Relaxed structures: amorphous Si86Ba9Al5 oxynitride with 65% N

A learned potential made each cell by melting and quenching, and DFT then relaxed it at 0 K.

A cell of the glass, with its volume free (Al2Ba4N38O20Si35), relaxed in r2SCAN+rVV10:
99
Lattice="10.7621 0 0 0 10.7621 0 0 0 10.7621" pbc="T T T"
N 9.563 4.711 0.113
Si 8.222 5.816 0.176
N 1.173 0.282 0.386
N 1.513 5.089 0.544
N 3.737 7.222 0.519
N 10.491 9.01 0.534
N 6.289 0.421 0.577
O 6.893 4.98 0.582
N 10.65 2.717 0.83
Si 1.32 1.85 0.907
Si 8.852 8.472 0.892
Si 3.907 8.893 0.916
Si 3.174 5.612 0.98
Si 6.746 9.707 1.207
Si 0.089 4.38 1.342
N 8.799 6.884 1.338
Ba 5.381 2.806 1.537
Si 0.91 9.848 1.579
N 5.336 9.059 1.945
N 2.476 9.188 1.929
N 8.238 9.579 2.103
N 3.841 4.846 2.253
O 1.692 1.853 2.499
O 1.345 6.926 2.79
N 0.093 10.481 2.941
N 0.166 4.504 3.154
Si 2.461 8.068 3.238
Ba 7.538 5.701 3.332
Si 9.321 9.807 3.369
N 3.999 7.347 3.496
Si 5.205 8.608 3.637
Si 3.853 5.65 3.674
Si 0.899 1.052 3.754
Si 0.976 5.804 3.939
N 4.844 1.791 4.058
O 9.805 8.429 4.118
Si 3.696 0.65 4.378
N 6.614 8.088 4.4
N 10.285 1.921 4.465
O 7.535 2.109 4.524
O 2.454 5.39 4.538
N 4.264 9.804 4.51
O 5.04 4.96 4.606
O 8.618 10.572 4.583
Si 10.43 3.605 4.695
N 2.126 0.682 4.791
N 1.891 8.522 4.778
Si 8.822 1.304 5.161
Si 6.07 1.831 5.182
N 9.036 4.364 5.227
Si 0.27 8.193 5.186
N 0.109 6.494 5.286
Si 3.264 9.058 5.7
Si 7.349 8.115 5.847
Si 4.605 4.079 5.914
Si 9.508 5.726 6.041
O 6.127 0.475 6.079
O 3.325 3.058 6.062
N 0.771 3.825 6.138
O 8.257 6.794 6.097
O 4.251 7.822 6.202
O 5.901 3.153 6.25
O 0.067 9.088 6.537
Si 2.349 4.135 6.829
N 8.571 0.987 6.869
N 3.839 5.187 7.007
N 2.805 9.81 7.168
N 7.305 8.98 7.276
Si 1.107 10.091 7.346
Si 7.126 10.733 7.273
O 0.488 0.825 7.363
Si 4.18 6.823 7.445
O 9.95 5.393 7.619
Si 0.052 3.973 7.72
Si 9.795 1.209 8.043
N 1.628 4.204 8.44
N 9.927 2.842 8.633
N 5.482 6.869 8.648
N 3.004 7.39 8.623
N 6.532 0.377 8.767
Si 2.904 9.143 8.819
Ba 6.252 3.76 8.932
Al 7.081 7.907 8.979
N 1.178 9.489 8.968
N 9.535 0.207 9.402
O 8.129 6.523 9.431
Ba 0.246 6.876 9.535
Si 4.156 6.622 9.751
Si 5.246 0.439 9.926
O 4.676 1.93 9.857
Si 2.304 4.108 10.02
Al 7.798 0.493 10.128
N 4.033 9.759 10.086
Si 0.115 10.223 10.092
N 3.784 4.97 10.162
Si 9.502 3.059 10.352
O 8.08 2.289 10.464
N 7.558 8.963 10.538
O 2.389 2.644 10.724

A cell of the glass, with its volume free (Al2Ba3N38O21Si36), relaxed in r2SCAN+rVV10:
100
Lattice="10.7537 0 0 0 10.7537 0 0 0 10.7537" pbc="T T T"
N 10.206 1.539 0.026
N 1.367 7.021 0.044
Si 5.456 8.295 0.006
O 8.096 5.339 0.064
O 6.413 6.98 0.217
O 0.18 9.682 0.233
Ba 4.127 0.637 0.322
Si 0.636 2.749 0.3
N 7.458 2.304 0.464
Si 0.502 5.744 0.711
Si 8.072 6.884 0.749
Si 2.928 7.531 0.8
Si 8.758 1.471 0.95
O 8.245 10.404 1.05
Ba 5.649 4.423 1.278
O 9.752 6.383 1.405
O 5.475 9.077 1.434
N 3.702 6.302 1.71
N 0.935 2.665 2.067
N 0.992 5.403 2.297
N 7.707 7.645 2.349
N 2.87 8.616 2.31
N 9.197 1.26 2.596
N 4.864 1.524 2.735
O 3.343 3.797 2.754
Si 1.733 3.988 2.823
Si 6.243 8.526 2.76
Si 8.319 10.559 2.866
Si 10.146 5.71 2.952
Si 0.129 1.52 3.113
Si 3.66 7.21 3.134
N 1.039 0.099 3.348
N 6.71 10.122 3.315
Si 2.381 9.695 3.544
N 9.423 4.402 3.615
O 5.183 7.653 3.612
Si 4.249 2.745 3.706
Si 5.309 0.307 3.789
Si 8.627 7.966 3.834
N 9.317 9.545 3.777
O 9.936 7.032 3.85
O 5.468 3.703 4.311
N 1.255 8.689 4.446
O 1.324 4.245 4.487
Si 0.1 9.888 4.471
N 3.846 10.166 4.502
N 10.639 2.081 4.742
N 2.941 6.702 4.75
O 3.174 2.287 4.794
Si 10.231 3.718 4.853
N 7.48 7.922 5.106
O 5.743 0.725 5.339
Si 2.109 5.371 5.459
Si 1.777 7.711 5.648
Si 6.065 3.89 5.882
O 7.577 3.213 6.088
O 9.055 6.232 6.102
N 0.188 10.439 6.114
Si 4.636 10.511 6.076
Si 7.487 6.549 6.22
Si 0.172 1.4 6.303
N 6.228 5.516 6.274
N 0.943 6.328 6.284
Al 3.183 2.865 6.412
Si 7.1 8.904 6.47
N 10.137 4.027 6.561
O 2.936 4.599 6.562
O 5.467 9.165 6.604
O 8.004 10.205 6.625
N 4.971 3.011 6.839
Si 10.271 5.672 6.991
O 2.095 8.681 6.986
N 1.628 2.062 7.07
Si 8.753 3.154 7.224
N 9.505 1.617 7.277
O 4.266 0.58 7.502
Si 0.719 9.544 7.493
N 7.521 7.683 7.645
Si 8.335 0.504 7.812
Ba 4.35 6.607 7.829
Si 5.335 1.888 8.008
N 6.944 1.316 8.276
N 10.467 8.425 8.283
Si 8.989 7.559 8.544
Si 1.625 1.593 8.647
N 9.676 5.95 8.622
N 0.975 0.031 8.725
N 8.269 3.568 8.843
N 8.908 10.523 9.268
Si 7.024 2.481 9.612
N 5.288 2.618 9.585
Si 9.179 4.698 9.74
O 6.447 9.394 9.942
Si 10.494 0.079 9.952
N 1.96 2.318 10.073
Al 0.143 8.184 10.134
N 3.892 8.129 10.235
N 8.802 7.994 10.307
Si 8.017 9.58 10.336
N 10.676 4.319 10.637

A cell of the glass, with its volume free (Al2Ba4N38O20Si35), relaxed in r2SCAN+rVV10:
99
Lattice="10.7685 0 0 0 10.7685 0 0 0 10.7685" pbc="T T T"
O 4.084 9.279 0.043
Si 0.596 8.417 0.11
Si 9.629 4.463 0.307
Si 7.467 6.728 0.345
N 4.862 1.028 0.537
N 10.22 9.734 0.527
N 8.783 5.797 0.881
O 5.062 3.789 1.056
N 1.542 7.468 1.116
Si 4.261 10.434 1.224
N 7.237 2.347 1.283
Ba 2.627 4.792 1.273
Si 5.472 2.205 1.489
N 6.634 7.34 1.727
O 7.716 9.969 1.717
N 9.824 3.666 1.949
Si 9.327 10.197 1.949
O 2.803 10.387 1.974
Al 0.386 2.253 2.113
N 9.718 1.089 2.326
Si 8.559 2.41 2.34
O 5.288 9.764 2.278
Si 6.651 8.953 2.409
Al 9.125 5.415 2.614
Si 1.243 7.382 2.705
N 1.959 2.558 2.869
O 10.702 6.226 2.921
N 4.859 2.132 3.109
O 9.372 9.258 3.317
Si 6.468 6.748 3.376
Si 2.542 9.727 3.439
N 1.062 8.892 3.548
N 7.636 5.553 3.737
O 3.619 8.544 3.745
Si 3.22 1.888 3.803
N 7.835 2.76 3.855
N 2.12 6.346 3.872
O 4.949 6.327 3.905
O 6.741 8.303 3.937
Si 6.188 2.225 4.19
N 2.619 0.295 4.448
Si 0.52 5.885 4.511
Si 3.587 7.091 4.481
Si 10.413 8.869 4.502
Si 7.491 4.204 4.785
O 6.291 0.77 4.854
N 10.349 7.24 5.121
N 5.937 3.611 5.222
N 0.077 4.461 5.161
Ba 0.108 1.782 5.264
N 3.512 2.204 5.569
N 10.194 9.91 5.899
Si 3.126 0.541 6.078
O 8.358 4.469 6.146
N 3.588 7.393 6.16
Si 6.061 0.46 6.435
Si 4.781 3.072 6.36
N 4.518 10.354 6.522
Si 9.985 4.39 6.631
Si 10.288 7.274 6.802
Si 4.532 8.675 6.966
Si 8.805 9.757 7.031
N 7.461 10.641 7.073
N 1.698 0.373 7.2
O 5.579 1.882 7.186
O 4.283 4.381 7.197
N 1.003 8.146 7.225
O 6.003 8.243 7.292
Si 0.578 9.805 7.284
N 8.864 8.023 7.375
N 10.275 3.008 7.5
Si 2.502 7.362 7.538
N 10.245 5.776 7.612
Ba 6.842 6.065 7.722
N 2.143 5.86 8.345
N 3.485 8.523 8.341
Si 3.129 4.38 8.406
N 9.965 9.916 8.499
N 2.373 2.946 8.552
Si 1.937 1.383 8.754
Si 0.496 5.868 9.022
Si 10.467 3 9.15
Si 9.232 8.138 9.097
O 3.126 0.399 9.324
Ba 6.305 10.077 9.505
Si 3.062 9.563 9.585
N 0.404 1.447 9.694
O 6.387 3.027 9.653
O 4.167 4.717 9.672
N 10.625 7.339 9.718
Si 9.925 0.197 9.939
N 7.825 7.864 9.923
O 1.522 9.346 9.914
N 8.367 0.768 10.032
N 8.974 3.349 10.012
N 0.333 4.523 10.098
Si 5.567 4.249 10.346
Si 7.73 2.264 10.363
O 6.449 5.609 10.361

A cell of the glass, with its volume free (Al2Ba4N38O20Si35), relaxed in r2SCAN+rVV10:
99
Lattice="10.6705 0 0 0 10.6705 0 0 0 10.6705" pbc="T T T"
Al 5.438 7.214 0.15
Ba 1.858 4.359 0.316
Si 9.678 0.511 0.413
N 0.814 0.804 0.378
N 5.871 1.004 0.442
O 6.249 8.764 0.414
Si 4.05 1.203 0.465
N 9.322 9.59 0.511
N 3.685 10.153 0.563
N 10.017 3.563 0.688
Si 7.04 2.176 1.049
O 10.453 7.164 1.007
Ba 8.288 5.663 1.141
N 8.598 1.506 1.637
N 3.102 2.043 1.571
Si 9.778 8.495 1.633
Si 1.72 1.118 1.919
N 5.495 6.563 1.948
O 2.863 8.024 1.883
Si 9.811 2.696 2.141
Si 3.431 9.554 2.098
O 6.446 2.959 2.408
O 8.443 7.799 2.565
N 2.62 5.51 2.769
O 4.898 9.3 2.835
N 0.419 1.732 2.869
Si 4.465 5.586 2.915
N 2.202 10.401 2.91
Si 2.637 7.178 3.236
Si 5.428 7.81 3.222
N 10.359 9.067 3.157
N 9.843 3.629 3.667
Ba 7.283 0.077 3.77
N 4.434 4.135 3.8
Si 5.569 2.802 3.892
O 7.769 5.307 3.877
Si 9.396 7.841 3.912
Si 1.112 9.568 3.949
O 5.177 1.295 4.028
N 4.206 6.965 4.055
Si 2.759 4.51 4.213
N 10.311 6.392 4.28
O 6.527 8.092 4.35
Si 0.401 2.614 4.363
O 1.915 3.211 4.447
N 1.789 8.025 4.371
Si 9.315 5.024 4.473
N 6.538 3.231 5.314
N 8.705 8.526 5.328
Si 7.089 4.854 5.365
Si 0.955 6.912 5.389
N 0.514 10.185 5.429
N 2.381 5.647 5.574
O 5.922 5.896 5.667
Al 4.264 6.491 5.925
Si 7.112 8.264 5.876
N 0.128 2.216 6.013
N 8.691 4.87 6.07
Si 10.068 9.067 6.261
O 6.427 9.727 6.333
Si 0.224 0.638 6.663
N 0.285 7.717 6.676
O 0.465 4.863 6.913
Si 6.457 2.852 7.012
O 3.821 7.834 7.046
Si 2.157 5.082 7.27
N 9.544 10.372 7.295
O 7.544 1.686 7.437
O 4.927 2.372 7.444
O 3.956 5.479 7.546
N 6.76 7.617 7.46
Si 0.663 2.86 7.61
Si 9.559 4.94 7.574
N 2.309 3.5 7.892
N 6.724 4.346 7.898
Si 6.226 9.27 7.919
N 0.965 1.203 8.102
Si 8.397 0.545 8.311
Si 7.229 6.137 8.326
Si 3.498 6.905 8.349
Si 3.776 2.747 8.54
N 9.962 3.535 8.51
O 1.946 6.269 8.461
N 8.885 6.071 8.605
N 4.977 9.817 8.942
N 7.38 10.043 8.953
O 2.116 9.724 9.194
Ba 10.585 8.041 9.268
Si 1.714 0.667 9.523
Si 6.19 4.252 9.525
N 3.239 1.524 9.589
N 9.104 1.301 9.672
O 4.623 3.705 9.669
N 6.325 5.957 9.816
Si 3.598 9.259 9.761
N 3.828 7.543 9.877
Si 9.156 3.006 9.951
Si 6.196 10.154 10.218
N 7.383 3.339 10.434

A cell of the glass, with its volume free (Al2Ba3N38O21Si36), relaxed in r2SCAN+rVV10:
100
Lattice="10.765 0 0 0 10.765 0 0 0 10.765" pbc="T T T"
N 8.377 6.902 0.009
Al 5.08 6.018 0.239
Si 10.132 6.979 0.171
N 5.597 7.861 0.182
N 10.641 8.892 0.296
Si 10.599 1.76 0.381
O 2.594 4.604 0.733
N 7.812 9.652 0.746
Si 7.176 8.049 0.811
O 2.608 8.313 0.784
O 0.99 2.552 1.233
Si 9.437 9.833 1.337
N 9.982 0.619 1.46
O 3.606 2.336 1.458
O 0.331 6.843 1.514
Si 1.224 8.23 1.629
Si 2.389 3.318 1.726
Ba 7.303 3.41 1.788
O 5.095 5.785 1.981
N 7.108 7.656 2.503
O 9.5 8.868 2.63
Si 5.581 6.994 2.93
O 4.558 8.271 2.871
N 1.47 8.703 3.194
O 3.571 10.708 3.258
N 2.091 3.69 3.408
Ba 0.842 0.702 3.594
N 5.607 2.208 3.597
Si 8.277 8.331 3.553
N 8.749 4.388 3.655
Si 4.199 9.352 3.986
Si 4.63 0.972 4.089
N 0.278 6.132 4.255
Si 1.539 5.041 4.449
Si 1.312 7.584 4.449
O 8.004 9.719 4.368
Si 9.41 5.719 4.488
O 5.556 6.485 4.466
O 8.707 7.189 4.57
N 2.671 6.335 4.657
N 5.413 10.343 4.754
Si 2.953 3.218 4.857
Si 5.715 3.289 4.851
N 4.328 4.2 5.086
N 3.42 1.621 5.238
Si 8.418 3.666 5.187
O 9.271 2.219 5.34
Si 4.243 5.908 5.27
O 3.562 8.564 5.254
Si 6.882 9.952 5.511
N 1.719 3.953 5.827
N 0.64 8.5 5.84
N 6.923 3.433 5.877
N 9.107 5.001 6.045
O 6.753 8.455 6.169
N 7.513 0.435 6.56
Si 9.078 1.222 6.612
N 10.732 0.659 6.819
Si 3.251 0.994 6.845
Si 0.811 9.942 6.824
N 4.713 6.314 6.904
Si 3.285 8.672 6.856
N 2.51 10.225 6.926
Si 5.99 7.482 7.237
Si 8.732 5.799 7.44
Si 0.599 7.661 7.394
Si 1.836 3.742 7.513
N 2.306 7.357 7.488
O 10.108 6.702 7.634
N 4.74 0.747 7.668
N 2.268 2.049 7.741
Si 6.446 1.023 7.811
N 4.764 8.655 7.779
O 9.079 1.95 8.083
Si 3.47 6.264 8.129
N 7.292 6.648 8.055
Si 0.596 1.702 8.233
N 0.426 9.108 8.284
N 0.39 3.441 8.373
O 6.74 2.484 8.513
N 2.748 4.773 8.491
Si 4.906 10.065 8.692
N 8.645 4.675 8.846
N 6.455 10.544 9.069
Si 8.246 2.672 9.321
O 9.037 10.19 9.292
Si 10.235 4.33 9.501
Si 7.47 5.786 9.617
Si 10.624 9.954 9.6
N 0.458 0.836 9.736
Ba 4.323 2.733 9.87
N 3.614 6.698 9.855
O 3.886 9.798 9.941
N 0.225 5.779 10.013
Al 2.08 5.519 10.144
Si 7.723 10.637 10.137
N 6.256 4.872 10.298
O 7.759 1.48 10.487
N 9.578 3.074 10.502
Si 3.949 8.278 10.605

A cell of the glass, with its volume free (Al2Ba4N38O20Si35), relaxed in r2SCAN+rVV10:
99
Lattice="10.82 0 0 0 10.82 0 0 0 10.82" pbc="T T T"
N 4.358 5.825 0.097
O 0.082 9.722 0.146
N 6.229 9.855 0.108
Si 6.89 3.284 0.217
O 6.668 7.115 0.153
Si 7.416 8.562 0.243
Si 1.041 3.288 0.28
N 8.586 0.439 0.427
Si 4.526 9.719 0.391
Si 6.865 0.539 0.494
Si 9.545 1.793 0.861
N 8.491 3.131 0.861
Si 5.284 6.871 0.936
O 10.605 7.278 1.024
N 4.543 8.338 1.421
N 2.064 2.675 1.471
N 0.255 4.466 1.463
Si 0.217 8.818 1.512
N 3.591 10.715 1.452
N 6.326 3.737 1.902
Si 10.209 5.904 1.893
N 7.797 8.476 1.951
O 1.772 8.724 1.988
N 6.421 0.887 2.098
Si 2.982 1.417 2.089
N 8.493 5.678 2.215
Si 8.023 3.997 2.284
N 10.247 1.692 2.409
Ba 2.643 5.935 2.603
Si 5.777 2.332 2.7
Al 0.646 3.049 2.718
N 10.243 9.594 2.802
Si 2.719 9.819 2.785
O 4.172 2.275 2.872
Si 7.618 7.019 2.899
N 5.82 6.904 2.985
Si 5.082 8.572 3.052
Si 8.656 9.169 3.25
N 2.08 0.51 3.287
O 10.811 6.486 3.311
Si 9.976 0.402 3.429
Si 6.717 0.284 3.666
O 8.42 3.363 3.713
N 8.349 10.752 3.887
N 3.549 8.732 3.954
N 5.752 9.772 4.158
O 6.255 1.793 4.303
N 8.287 7.833 4.267
N 1.354 3.015 4.433
O 4.204 5.165 4.435
Si 5.446 6.13 4.603
Si 1.479 1.263 4.744
O 6.765 5.244 4.813
O 10.734 0.706 4.864
Si 0.061 6.306 4.952
Al 8.195 4.331 5.137
N 1.625 5.818 5.21
Si 4.542 9.025 5.443
N 9.765 5.162 5.49
Si 1.526 4.241 5.597
Ba 4.424 2.952 5.725
N 5.383 7.466 5.764
O 10.445 7.67 5.801
N 2.528 1.012 5.931
Si 8.785 8.013 5.909
O 8.673 9.451 6.533
Ba 8.346 0.999 6.81
N 8.084 4.057 7.019
N 8.083 6.852 7.001
N 3.96 9.763 6.961
Si 9.149 5.4 7.106
N 1.99 3.813 7.178
Si 6.324 7.046 7.26
Si 2.817 0.372 7.386
O 6.202 2.629 7.737
N 5.714 5.583 7.943
O 10.666 2.449 7.96
Si 6.798 4.173 8.087
Si 0.547 3.989 8.236
N 10.387 5.33 8.242
O 5.986 8.359 8.201
O 1.431 0.231 8.37
O 5.821 0.271 8.398
N 3.595 1.569 8.358
Si 5.031 9.66 8.352
Ba 10.813 7.967 8.542
Si 2.915 3.2 8.619
O 9.836 0.1 8.904
Si 5.235 1.887 8.914
Si 0.225 1.212 8.989
N 4.39 3.608 9.239
N 1.611 3.787 9.593
Si 5.145 5.076 9.62
O 3.996 9.522 9.662
N 6.798 4.427 9.815
N 8.633 8.718 9.966
Si 9.406 10.119 10.294
N 6.154 1.839 10.441
N 0.026 1.948 10.549
